Relaxed crystal structures

Mg4Ni5Si3 (Amm2), relaxed in r2SCAN:
{"group": "Amm2", "cell": {"a": 7.573, "b": 4.957, "c": 8.38}, "sites": [["Mg", "4c", 0.1926, 0, 0.3333], ["Mg", "4c", 0.3219, 0, 0.6618], ["Si", "4c", 0.2611, 0, 0.0051], ["Si", "2a", 0, 0, 0.8176], ["Ni", "4d", 0, 0.249, 0.0765], ["Ni", "2b", 0.5, 0, 0.1728], ["Ni", "4e", 0.5, 0.2529, 0.9147]]}

MgNiSi (P4122), no spin, relaxed in r2SCAN:
{"group": "P4_122", "cell": {"a": 4.722, "c": 7.222}, "sites": [["Si", "4a", 0, 0.2706, 0], ["Ni", "4b", 0.5, 0.2157, 0], ["Mg", "4c", 0.2621, 0.2621, 0.375]]}

MgCoSi (P4122), no spin, relaxed in r2SCAN:
{"group": "P4_122", "cell": {"a": 4.742, "c": 7.058}, "sites": [["Si", "4a", 0, 0.2804, 0], ["Co", "4b", 0.5, 0.2106, 0], ["Mg", "4c", 0.2657, 0.2657, 0.375]]}

MgNiSi (Ama2), no spin, relaxed in r2SCAN:
{"group": "Ama2", "cell": {"a": 7.769, "b": 8.582, "c": 4.787}, "sites": [["Mg", "8c", 0.0669, 0.3303, 0], ["Si", "4a", 0, 0, -0.0225], ["Si", "4b", 0.25, 0.0907, 0.2674], ["Ni", "4b", 0.25, 0.8393, 0.0039], ["Ni", "4b", 0.25, 0.0874, 0.7476]]}

MgNiSi (Cmcm), no spin, relaxed in r2SCAN:
{"group": "Cmcm", "cell": {"a": 5.005, "b": 8.155, "c": 7.835}, "sites": [["Mg", "8f", 0, 0.3374, 0.0681], ["Si", "4a", 0, 0, 0], ["Si", "4c", 0, 0.8139, 0.25], ["Ni", "8g", 0.2457, 0.0778, 0.25]]}

MgNiSi (Imma), no spin, relaxed in r2SCAN:
{"group": "Imma", "cell": {"a": 5.007, "b": 4.897, "c": 6.531}, "sites": [["Mg", "4e", 0, 0.25, 0.6174], ["Si", "4a", 0, 0, 0], ["Ni", "4c", 0.25, 0.25, 0.25]]}

MgNiSi (Cmcm), relaxed in r2SCAN:
{"group": "Cmcm", "cell": {"a": 5.005, "b": 8.155, "c": 7.835}, "sites": [["Mg", "8f", 0, 0.3374, 0.0681], ["Si", "4a", 0, 0, 0], ["Si", "4c", 0, 0.8139, 0.25], ["Ni", "8g", 0.2457, 0.0778, 0.25]]}

Mg4SiN4 (P-43m), relaxed in r2SCAN:
{"group": "P-43m", "cell": {"a": 4.675}, "sites": [["Si", "1a", 0, 0, 0], ["Mg", "1b", 0.5, 0.5, 0.5], ["Mg", "3c", 0, 0.5, 0.5], ["N", "4e", 0.2345, 0.2345, 0.2345]]}
